Relaxed structures from a DFT study of Ga on Hf's site near the interface of amorphous HfO2 on amorphous InGaZn4O7

They can include metastable forms and reference structures, such as a clean host or a free molecule. Learned potentials proposed many of the starting structures, and made any amorphous part.

A periodic cell (Ga12Hf39In11O157Zn44, charge +3), relaxed in r2SCAN:
263
Lattice="11 0 0 0 11 0 0 0 26.5684" pbc="T T T"
O 4.393 8.631 0.163
O 10.946 7.153 0.612
O 2.949 6.515 0.655
In 1.373 2.567 0.868
O 9.682 9.518 0.894
O 6.721 8.962 0.965
Zn 0.144 10.79 1.056
Zn 7.318 7.119 1.16
O 6.158 5.556 1.33
Zn 5.908 1.808 1.429
O 5.162 0.001 1.515
O 1.304 4.526 1.506
Zn 2.843 8.379 1.459
O 1.859 9.988 1.486
In 7.962 10.51 1.63
O 10.818 1.575 2.031
Zn 4.392 6.032 1.976
Zn 3.307 0.097 2.144
Zn 10.154 7.941 2.222
O 7.759 1.456 2.317
O 2.595 1.881 2.464
O 5.376 3.262 2.553
Zn 5.485 9.17 2.573
O 8.867 4.134 2.691
Zn 6.904 4.379 2.719
Ga 9.266 2.365 2.796
O 8.398 7.27 2.807
O 4.216 7.801 2.893
Zn 1.458 5.196 3.255
O 3.453 5.414 3.622
O 7.035 9.965 3.599
Zn 0.966 1.849 3.721
In 3.707 3.223 3.736
O 0.092 6.514 3.679
O 10.247 9.174 3.928
O 4.008 10.563 3.978
In 9.043 5.719 4.139
Zn 5.789 0.267 4.392
O 9.94 1.877 4.523
O 1.7 3.529 4.451
Zn 8.203 8.724 4.52
O 7.075 4.881 4.626
Ga 3.61 7.035 4.632
O 2.187 8.355 4.577
Zn 10.154 10.944 4.733
Ga 0.404 7.962 4.784
O 5.019 2.077 5.016
O 1.281 0.306 5.081
Ga 2.748 10.034 5.152
Zn 6.376 3.35 5.494
O 8.255 7.188 5.688
O 5.062 7.383 5.713
Zn 1.04 4.689 5.931
O 10.041 4.963 5.88
Zn 9.565 3.067 6.122
Zn 6.526 6.138 6.118
O 8.883 10.369 6.095
O 2.388 6.096 6.253
O 6.006 10.863 6.385
Ga 1.19 1.354 6.638
O 0.089 7.931 6.589
O 7.766 2.42 6.733
Zn 5.376 8.992 6.734
Zn 4.67 1.319 6.764
Ga 7.695 0.502 6.932
O 0.457 2.992 6.931
O 5.37 4.516 6.874
O 3.31 9.505 6.869
In 9.478 6.565 7.347
O 2.857 1.139 7.402
Zn 10.195 9.563 7.373
Zn 3.711 5.288 7.465
Zn 1.99 7.655 7.548
O 0.119 0.282 7.699
O 7.639 5.521 7.971
O 6.372 8.343 8.335
In 6.599 3.65 8.426
O 5.23 2.028 8.508
Ga 2.675 10.455 8.451
O 7.726 0.273 8.745
Zn 0.647 3.88 8.724
O 10.715 5.58 8.756
O 3.504 6.891 8.817
O 9.415 8.38 8.757
O 2.619 4.135 8.866
O 1.493 9.07 8.852
Zn 3.319 2.348 9.214
Ga 0.25 0.911 9.437
Zn 4.648 8.349 9.4
Zn 5.769 0.528 9.579
In 6.76 6.454 9.609
O 4.215 10.242 9.583
O 2.057 0.761 9.831
O 10.68 2.582 9.804
In 7.733 9.343 9.796
O 5.36 4.892 10.023
In 10.965 8.911 10.305
Zn 8.275 1.348 10.433
O 7.383 3.117 10.408
In 3.297 5.511 10.412
O 10.139 10.848 10.388
Ga 10.302 5.908 10.493
O 6.054 8 10.833
O 8.444 6.122 10.896
O 4.076 2.076 11.069
O 0.55 7.106 11.13
O 6.895 10.977 11.072
Zn 5.593 3.347 11.352
O 8.941 8.864 11.513
In 3.352 10.958 11.495
Zn 8.424 4.267 11.644
O 10.43 4.536 11.739
Zn 10.764 2.612 11.756
O 2.297 4.579 12.033
O 1.626 9.777 11.968
O 3.726 6.87 12.094
Zn 9.472 10.611 12.249
O 9.092 1.573 12.291
Zn 2.075 7.929 12.256
Zn 2.726 2.665 12.368
Ga 5.199 7.916 12.52
Zn 8.322 7.385 12.573
O 4.748 9.714 12.619
O 1.019 1.788 12.94
Zn 6.445 10.761 12.923
Zn 0.595 5.42 13.081
O 5.168 3.995 13.151
O 6.538 7.032 13.439
O 3.657 0.835 13.481
Zn 3.535 5.144 13.5
O 8.201 4.098 13.569
Zn 1.129 10.807 13.692
O 6.559 1.601 13.757
Ga 8.293 2.269 13.858
O 9.57 6.671 13.901
O 1.431 7.059 13.854
O 10.25 9.959 13.893
Zn 6.503 5.07 13.981
Zn 10.804 8.113 14.304
O 7.19 9.597 14.281
O 2.948 3.136 14.352
Hf 4.822 2.211 14.644
O 10.953 4.245 14.636
Zn 4.088 10.175 14.563
O 4.486 8.214 14.812
Hf 1.108 2.62 14.946
O 2.224 9.607 14.884
O 9.382 1.548 15.173
O 3.216 5.681 15.319
Hf 8.765 10.354 15.349
Hf 9.322 5.256 15.354
O 1.067 0.744 15.526
Hf 6.516 7.841 15.547
O 7.3 5.891 15.599
Hf 2.588 7.595 15.586
O 4.759 0.657 15.961
O 5.13 3.706 16.009
O 8.476 8.375 16.11
O 8.239 3.771 16.247
O 0.641 7.987 16.181
O 7.535 0.506 16.486
O 10.237 10.052 16.674
O 1.817 3.227 16.751
Hf 1.338 10.248 16.904
Hf 3.402 4.516 16.979
O 5.497 6.64 17.032
O 5.899 9.149 17.012
O 9.871 6.041 17.145
Hf 8.719 2.068 17.213
O 2.934 8.879 17.221
Hf 6.63 4.755 17.378
Hf 10.036 8.055 17.422
Hf 5.846 0.102 17.632
O 2.986 6.312 17.891
O 1.893 0.719 18.104
O 10.253 3.514 18.123
Hf 4.508 7.989 18.211
O 10.152 1.042 18.31
O 7.182 2.834 18.271
O 4.859 4.321 18.451
Hf 0.914 2.368 18.578
O 7.743 5.767 18.743
O 0.343 9.285 18.669
O 8.779 8.652 18.944
O 7.494 0.279 18.959
O 4.761 9.931 18.974
O 2.307 3.923 19.12
O 5.065 1.532 19.196
Hf 9.613 5.095 19.275
O 0.488 6.662 19.513
Ga 2.213 5.872 19.631
Hf 9.366 10.601 19.574
O 5.698 7.43 19.817
Hf 4.133 3.294 20.048
Hf 7.133 1.976 20.233
O 8.555 3.562 20.316
O 2.965 7.638 20.264
Hf 7.67 7.711 20.329
Hf 1.093 8.644 20.376
Hf 4.312 0.001 20.547
O 0.547 2.006 20.553
O 2.374 10.276 20.579
O 8.909 1.103 20.842
O 10.69 4.554 20.969
O 8.963 6.414 20.974
O 10.867 10.306 21.041
O 3.243 1.71 21.105
O 5.844 3.414 21.098
O 3.522 5.154 21.069
O 8.313 9.536 21.305
O 6.124 0.541 21.429
Hf 9.893 2.725 21.646
Hf 4.666 7.395 21.617
Hf 1.524 0.693 21.806
O 4.694 9.454 21.876
O 10.911 8.002 22.114
O 6.69 7.985 22.182
Hf 10.252 5.869 22.462
O 1.329 6.006 22.451
O 5.739 5.882 22.615
O 7.88 2.575 22.719
Hf 6.568 10.046 22.696
Hf 6.462 4.061 22.944
Hf 9.885 9.864 22.857
O 10.807 1.124 22.99
O 1.711 3.338 23.023
Hf 2.906 4.837 23.047
O 1.613 9.746 23.02
O 10.305 3.892 23.337
O 3.498 7.265 23.301
O 8.262 5.439 23.518
O 4.568 3.528 23.606
Hf 1.447 7.737 23.561
O 8.263 10.888 23.58
O 2.362 1.037 23.747
O 8.805 8.276 23.828
Hf 7.096 7.096 24.115
O 5.716 0.634 24.232
Hf 0.547 2.492 24.508
O 6.002 8.895 24.509
O 10.936 6.716 24.61
Hf 7.695 1.462 24.682
O 10.806 9.613 24.743
Hf 4.016 1.936 24.819
Zn 9.076 4.1 24.88
O 2.478 5.683 24.893
O 7.125 3.553 24.995
Hf 1.833 10.47 24.993
O 9.484 2.164 25.17
O 5.586 6.119 25.251
O 2.201 8.472 25.311
Hf 3.898 7.18 25.456
O 2.403 2.875 25.646
Hf 9.813 8.107 25.706
O 3.654 0.069 25.754
O 0.008 4.069 25.826
O 0.761 0.888 26.034
O 8.129 7.027 25.957
Hf 5.521 10.199 26.059
O 7.275 0.353 26.334
Zn 5.893 4.446 26.278
O 5.167 2.63 26.363
Hf 1.078 5.676 26.425

A periodic cell (Ga12Hf39In11O157Zn44, net moment 1 μB), relaxed in r2SCAN:
263
Lattice="11 0 0 0 11 0 0 0 26.5684" pbc="T T T"
O 4.392 8.623 0.16
O 10.95 7.142 0.617
O 2.946 6.515 0.659
In 1.362 2.564 0.852
O 6.758 8.982 0.93
O 9.694 9.512 0.89
Zn 0.141 10.792 1.049
Zn 7.324 7.126 1.145
O 6.149 5.574 1.333
Zn 5.903 1.801 1.419
Zn 2.836 8.389 1.44
O 5.144 0.005 1.515
O 1.298 4.524 1.504
O 1.849 9.992 1.482
In 7.974 10.515 1.615
O 10.808 1.577 2.03
Zn 4.392 6.046 1.973
Zn 3.299 0.1 2.146
Zn 10.158 7.944 2.216
O 7.761 1.45 2.333
O 2.576 1.888 2.461
O 5.36 3.259 2.534
Zn 5.509 9.16 2.509
O 8.868 4.135 2.689
Zn 6.89 4.38 2.71
Ga 9.262 2.371 2.796
O 8.408 7.274 2.806
O 4.215 7.824 2.889
Zn 1.46 5.203 3.248
O 3.448 5.433 3.625
O 7.029 9.963 3.589
Zn 0.963 1.858 3.718
In 3.708 3.225 3.72
O 0.095 6.517 3.687
O 10.251 9.187 3.923
O 3.976 10.61 3.997
In 9.027 5.722 4.137
Zn 5.778 0.26 4.373
O 9.942 1.889 4.525
O 1.704 3.537 4.455
Zn 8.195 8.71 4.482
O 7.065 4.901 4.624
Ga 3.614 7.063 4.612
O 2.18 8.369 4.582
Zn 10.141 10.952 4.735
Ga 0.395 7.971 4.786
O 5.021 2.086 5.012
O 1.262 0.315 5.088
Ga 2.734 10.049 5.162
Zn 6.357 3.38 5.486
O 8.265 7.209 5.688
O 5.044 7.399 5.721
Zn 1.035 4.705 5.927
O 10.034 4.971 5.877
Zn 9.556 3.079 6.119
Zn 6.52 6.162 6.111
O 8.886 10.394 6.107
O 2.371 6.108 6.267
O 6.005 10.865 6.372
Ga 1.181 1.369 6.64
O 0.084 7.949 6.589
O 7.762 2.433 6.729
Zn 5.366 9.004 6.75
Zn 4.67 1.323 6.752
Ga 7.685 0.515 6.935
O 0.453 3.009 6.93
O 5.353 4.52 6.879
O 3.303 9.517 6.874
In 9.465 6.587 7.343
O 2.853 1.15 7.392
Zn 10.195 9.58 7.383
Zn 3.709 5.312 7.467
Zn 1.987 7.671 7.553
O 0.098 0.315 7.7
O 7.633 5.537 7.979
O 6.359 8.357 8.345
In 6.587 3.666 8.418
O 5.241 2.027 8.485
Ga 2.674 10.471 8.457
O 7.714 0.281 8.746
Zn 0.648 3.896 8.722
O 10.699 5.585 8.741
O 3.499 6.911 8.834
O 9.411 8.396 8.76
O 1.466 9.102 8.828
O 2.614 4.153 8.864
Zn 3.326 2.367 9.2
Ga 0.246 0.932 9.44
Zn 4.649 8.362 9.448
Zn 5.752 0.559 9.616
In 6.754 6.467 9.621
O 4.208 10.257 9.58
O 2.051 0.781 9.825
O 10.681 2.605 9.807
In 7.72 9.353 9.804
O 5.357 4.898 10.015
In 10.974 8.944 10.324
Zn 8.278 1.36 10.426
O 7.387 3.129 10.398
In 3.297 5.514 10.425
O 10.119 10.876 10.381
Ga 10.3 5.925 10.481
O 8.448 6.129 10.891
O 6.059 8.002 10.858
O 4.098 2.091 11.019
O 0.565 7.112 11.087
O 6.905 10.991 11.084
Zn 5.592 3.354 11.345
O 8.951 8.869 11.504
In 3.343 10.973 11.514
Zn 8.429 4.276 11.641
O 10.434 4.555 11.73
Zn 10.783 2.633 11.765
O 1.603 9.777 11.912
O 2.3 4.574 12.039
O 3.734 6.872 12.085
Zn 2.092 7.946 12.213
Zn 9.438 10.628 12.246
O 9.099 1.597 12.284
Zn 2.759 2.656 12.382
Zn 8.325 7.397 12.576
Ga 5.183 7.935 12.583
O 4.717 9.722 12.587
O 1.034 1.807 12.941
Zn 6.391 10.766 12.933
O 5.165 4 13.14
Zn 0.586 5.435 13.084
O 3.716 0.924 13.428
O 6.564 7.014 13.421
Zn 3.52 5.137 13.529
O 8.199 4.102 13.56
Zn 1.085 10.829 13.688
O 6.567 1.605 13.765
O 1.432 7.084 13.804
Ga 8.294 2.275 13.857
O 9.582 6.674 13.899
O 10.235 9.96 13.868
Zn 6.5 5.068 13.983
Zn 10.811 8.122 14.318
O 7.196 9.591 14.258
O 2.958 3.188 14.397
Hf 4.82 2.214 14.635
O 10.947 4.255 14.636
Zn 4.073 10.233 14.599
O 4.533 8.184 14.733
O 2.201 9.648 14.869
Hf 1.133 2.648 14.958
O 9.358 1.531 15.169
O 3.192 5.72 15.341
Hf 8.76 10.336 15.348
Hf 9.322 5.268 15.369
Hf 2.607 7.659 15.505
Hf 6.497 7.829 15.541
O 1.043 0.8 15.557
O 7.299 5.885 15.6
O 4.762 0.685 15.987
O 5.144 3.743 15.989
O 8.464 8.367 16.11
O 8.245 3.766 16.237
O 0.663 7.928 16.171
O 7.551 0.469 16.516
O 10.268 10.016 16.617
O 1.815 3.257 16.781
Hf 1.341 10.263 16.882
Hf 3.408 4.531 16.978
O 5.486 6.62 17.035
O 5.88 9.136 16.998
Hf 8.743 2.06 17.209
O 9.861 6.045 17.151
O 2.946 8.846 17.192
Hf 6.628 4.726 17.373
Hf 10.053 8.06 17.403
Hf 5.849 0.083 17.643
O 3.031 6.265 17.991
O 1.9 0.708 18.109
O 10.254 3.509 18.096
Hf 4.49 7.953 18.219
O 10.136 1.025 18.318
O 7.191 2.795 18.259
O 4.867 4.269 18.447
Hf 0.905 2.344 18.573
O 7.729 5.734 18.744
O 0.36 9.275 18.651
O 8.797 8.637 18.946
O 7.476 0.237 18.994
O 4.75 9.906 18.971
O 5.066 1.505 19.205
O 2.305 3.872 19.167
Hf 9.594 5.054 19.272
O 0.517 6.657 19.542
Hf 9.364 10.601 19.585
Ga 2.22 5.833 19.683
O 5.71 7.424 19.821
Hf 4.132 3.257 20.045
Hf 7.144 1.954 20.242
O 8.547 3.543 20.334
O 2.975 7.638 20.291
Hf 7.684 7.698 20.332
Hf 1.095 8.62 20.364
O 0.549 1.978 20.559
O 2.379 10.253 20.584
Hf 4.316 10.973 20.552
O 8.905 1.071 20.874
O 10.71 4.525 20.942
O 8.975 6.395 20.965
O 10.874 10.283 21.042
O 3.256 1.676 21.125
O 5.846 3.397 21.098
O 3.531 5.143 21.069
O 8.325 9.505 21.314
O 6.125 0.519 21.44
Hf 9.89 2.703 21.641
Hf 4.672 7.38 21.621
Hf 1.529 0.666 21.805
O 4.702 9.439 21.887
O 10.913 7.985 22.118
O 6.693 7.965 22.185
Hf 10.28 5.826 22.439
O 1.347 5.994 22.454
O 5.707 5.863 22.626
O 7.863 2.551 22.736
Hf 6.573 10.027 22.707
Hf 6.477 4.05 22.94
Hf 9.886 9.842 22.856
O 10.816 1.115 22.992
O 1.764 3.337 23.036
O 1.613 9.733 23.033
Hf 2.938 4.822 23.056
O 10.302 3.878 23.322
O 3.503 7.284 23.311
O 8.243 5.417 23.5
O 4.594 3.503 23.611
Hf 1.451 7.728 23.557
O 8.269 10.867 23.59
O 2.354 1.018 23.757
O 8.804 8.261 23.831
Hf 7.101 7.069 24.108
O 5.719 0.608 24.235
Hf 0.569 2.492 24.48
O 6.004 8.875 24.515
O 10.946 6.698 24.618
Hf 7.708 1.463 24.668
O 10.793 9.605 24.748
Hf 4.012 1.91 24.801
Zn 9.097 4.102 24.889
O 2.497 5.674 24.897
O 7.133 3.548 25.02
Hf 1.826 10.456 25.005
O 9.492 2.148 25.167
O 5.583 6.112 25.25
O 2.177 8.452 25.324
Hf 3.907 7.191 25.454
O 2.423 2.861 25.653
Hf 9.812 8.086 25.702
O 3.655 0.051 25.75
O 0.024 4.061 25.819
O 8.151 6.977 25.943
O 0.76 0.884 26.033
Hf 5.534 10.185 26.071
O 7.268 0.382 26.342
O 5.175 2.634 26.339
Zn 5.887 4.454 26.289
Hf 1.089 5.677 26.416

A periodic cell (Ga12Hf39In11O157Zn44, net moment 1 μB), relaxed in r2SCAN:
263
Lattice="11 0 0 0 11 0 0 0 26.5684" pbc="T T T"
O 4.388 8.612 0.16
O 10.947 7.149 0.603
O 2.936 6.503 0.672
In 1.447 2.525 0.861
O 6.775 8.983 0.916
O 9.704 9.524 0.877
Zn 7.328 7.12 1.131
Zn 0.173 10.781 1.059
O 6.163 5.561 1.324
Zn 5.89 1.803 1.418
O 1.292 4.491 1.492
Zn 2.844 8.379 1.45
O 5.156 10.988 1.538
O 1.843 9.963 1.59
In 7.979 10.532 1.591
O 10.851 1.578 2.028
Zn 4.411 6.034 1.965
Zn 3.319 0.069 2.182
Zn 10.166 7.955 2.205
O 7.79 1.456 2.329
O 2.62 1.873 2.482
Zn 5.537 9.149 2.506
O 5.4 3.247 2.581
O 8.9 4.135 2.678
Zn 6.923 4.376 2.696
Ga 9.296 2.37 2.779
O 8.421 7.27 2.796
O 4.245 7.812 2.887
Zn 1.475 5.186 3.234
O 3.456 5.429 3.62
O 7.051 9.964 3.583
Zn 0.985 1.849 3.721
In 3.737 3.225 3.738
O 0.115 6.507 3.678
O 10.264 9.177 3.92
O 4.002 10.593 4.027
In 9.049 5.717 4.125
Zn 5.802 0.256 4.372
O 9.963 1.885 4.517
O 1.724 3.53 4.455
Zn 8.207 8.693 4.456
O 7.095 4.892 4.623
Ga 3.638 7.061 4.598
O 2.199 8.355 4.59
Zn 10.15 10.947 4.719
Ga 0.412 7.96 4.777
O 5.037 2.072 5.03
O 1.275 0.303 5.093
Ga 2.744 10.037 5.171
Zn 6.374 3.371 5.468
O 8.281 7.206 5.68
O 5.056 7.385 5.724
Zn 1.048 4.696 5.923
O 10.05 4.965 5.871
Zn 9.568 3.073 6.107
Zn 6.538 6.152 6.097
O 8.908 10.402 6.107
O 2.378 6.094 6.278
O 6.023 10.854 6.378
Ga 1.193 1.358 6.641
O 0.097 7.944 6.583
O 7.776 2.429 6.731
Zn 5.382 8.997 6.736
Zn 4.682 1.304 6.758
Ga 7.7 0.512 6.934
O 0.462 2.997 6.929
O 5.366 4.512 6.875
O 3.312 9.504 6.885
In 9.479 6.579 7.33
O 2.863 1.143 7.401
Zn 10.203 9.571 7.37
Zn 3.723 5.304 7.463
Zn 1.999 7.661 7.549
O 0.125 0.294 7.71
O 7.648 5.527 7.973
O 6.371 8.351 8.338
In 6.602 3.655 8.407
O 5.251 2.022 8.491
Ga 2.678 10.463 8.46
O 7.726 0.277 8.746
Zn 0.658 3.89 8.716
O 10.709 5.579 8.734
O 3.515 6.901 8.835
O 9.42 8.394 8.758
O 1.485 9.084 8.841
O 2.622 4.147 8.871
Zn 3.336 2.361 9.196
Ga 0.255 0.927 9.443
Zn 4.654 8.363 9.431
Zn 5.764 0.551 9.611
In 6.755 6.464 9.6
O 4.216 10.256 9.582
O 2.058 0.776 9.832
O 10.683 2.6 9.801
In 7.728 9.349 9.798
O 5.368 4.895 10.02
In 10.975 8.943 10.314
Zn 8.287 1.355 10.423
O 7.389 3.121 10.398
In 3.31 5.508 10.427
O 10.126 10.88 10.392
Ga 10.3 5.92 10.469
O 6.067 7.999 10.844
O 8.448 6.127 10.879
O 4.097 2.098 11.025
O 0.553 7.111 11.089
O 6.913 10.989 11.084
Zn 5.593 3.355 11.349
O 8.955 8.871 11.505
In 3.346 10.973 11.511
Zn 8.43 4.271 11.626
O 10.431 4.549 11.719
Zn 10.774 2.625 11.758
O 1.604 9.773 11.91
O 2.299 4.582 12.044
O 3.734 6.872 12.084
Zn 2.09 7.938 12.19
O 9.093 1.595 12.292
Zn 9.433 10.626 12.253
Zn 2.746 2.659 12.366
Zn 8.328 7.387 12.551
Ga 5.184 7.939 12.555
O 4.722 9.725 12.581
O 1.028 1.797 12.931
Zn 6.386 10.786 12.928
Zn 0.591 5.423 13.066
O 5.159 4.013 13.151
O 3.719 0.921 13.431
O 6.569 7.037 13.409
O 8.2 4.108 13.551
Zn 3.498 5.12 13.569
Zn 1.086 10.825 13.665
O 6.558 1.623 13.772
O 1.423 7.079 13.787
Ga 8.287 2.281 13.86
O 9.573 6.663 13.885
O 10.23 9.964 13.887
Zn 6.503 5.088 13.956
Zn 10.794 8.114 14.287
O 7.183 9.632 14.273
O 2.939 3.184 14.372
Hf 4.804 2.224 14.638
O 10.942 4.244 14.623
Zn 4.082 10.239 14.59
O 4.526 8.177 14.72
O 2.21 9.659 14.849
Hf 1.121 2.632 14.95
O 9.352 1.535 15.174
Hf 9.314 5.255 15.345
O 3.143 5.713 15.391
Hf 8.757 10.357 15.357
O 1.027 0.779 15.547
Hf 2.6 7.665 15.465
Hf 6.49 7.839 15.517
O 7.293 5.894 15.582
O 4.756 0.691 15.992
O 5.096 3.737 16.014
O 0.641 7.983 16.138
O 8.457 8.381 16.073
O 8.222 3.764 16.222
O 7.549 0.477 16.541
O 10.24 10.045 16.699
O 1.815 3.224 16.77
Hf 1.326 10.219 16.845
Hf 3.384 4.529 17.041
O 5.473 6.629 17.006
O 5.884 9.143 16.993
O 9.864 6.056 17.125
Hf 8.739 2.074 17.226
O 2.95 8.816 17.161
Hf 6.613 4.73 17.355
Hf 10.008 8.067 17.377
Hf 5.839 0.095 17.646
O 1.844 0.648 18.105
O 10.258 3.503 18.053
O 3.042 6.27 18.092
Hf 4.51 7.963 18.19
O 7.214 2.829 18.29
O 10.111 1.038 18.362
O 4.887 4.297 18.463
Hf 0.901 2.32 18.552
O 7.71 5.75 18.705
O 0.437 9.027 18.675
O 8.758 8.656 18.914
O 7.446 0.263 19.025
O 4.732 9.916 18.969
O 2.357 3.83 19.121
O 5.073 1.52 19.201
Hf 9.555 5.032 19.229
O 0.453 6.261 19.56
Hf 9.301 10.611 19.606
Ga 2.284 5.775 19.766
O 5.659 7.431 19.832
Hf 4.168 3.26 20.056
Hf 7.152 1.984 20.297
O 8.599 3.557 20.343
Hf 7.656 7.728 20.332
O 2.86 7.603 20.436
Hf 1.151 8.788 20.485
Hf 4.34 0.001 20.56
O 0.559 2.045 20.553
O 2.381 10.36 20.575
O 8.9 1.082 20.905
O 10.73 4.636 20.915
O 8.961 6.43 20.917
O 10.864 10.361 21.028
O 3.295 1.712 21.142
O 5.868 3.438 21.105
O 3.507 5.087 21.114
O 8.334 9.514 21.296
O 6.122 0.543 21.455
Hf 9.9 2.708 21.66
Hf 4.663 7.393 21.667
Hf 1.551 0.774 21.839
O 4.679 9.463 21.89
O 10.912 7.995 22.088
O 6.679 8.007 22.187
Hf 10.19 5.897 22.484
O 1.303 5.958 22.499
O 5.704 5.892 22.628
O 7.836 2.563 22.691
Hf 6.542 10.062 22.757
Hf 9.872 9.882 22.855
O 10.809 1.126 22.985
O 1.688 3.24 22.969
Hf 6.481 4.084 22.985
O 1.613 9.709 22.962
Hf 2.846 4.737 23.082
O 10.247 3.916 23.289
O 3.499 7.293 23.341
O 8.231 5.5 23.433
Hf 1.451 7.712 23.55
O 4.568 3.51 23.619
O 8.256 10.896 23.575
O 2.391 0.986 23.75
O 8.803 8.293 23.821
Hf 7.092 7.087 24.109
O 5.7 0.597 24.236
Hf 0.5 2.492 24.521
O 5.999 8.895 24.521
O 10.915 6.723 24.596
Hf 7.728 1.518 24.678
O 10.801 9.629 24.721
Hf 4.033 1.92 24.848
Zn 9.1 4.157 24.948
O 2.468 5.663 24.902
O 7.155 3.591 24.987
Hf 1.838 10.453 24.97
O 9.511 2.087 25.153
O 5.582 6.12 25.251
O 2.164 8.452 25.317
Hf 3.895 7.171 25.466
O 2.359 2.893 25.598
Hf 9.809 8.115 25.693
O 3.637 0.044 25.781
O 10.96 4.104 25.797
O 8.164 6.986 25.93
O 0.801 0.862 26.045
Hf 5.522 10.194 26.084
O 7.245 0.414 26.339
Zn 5.882 4.417 26.278
O 5.084 2.62 26.379
Hf 1.071 5.667 26.427
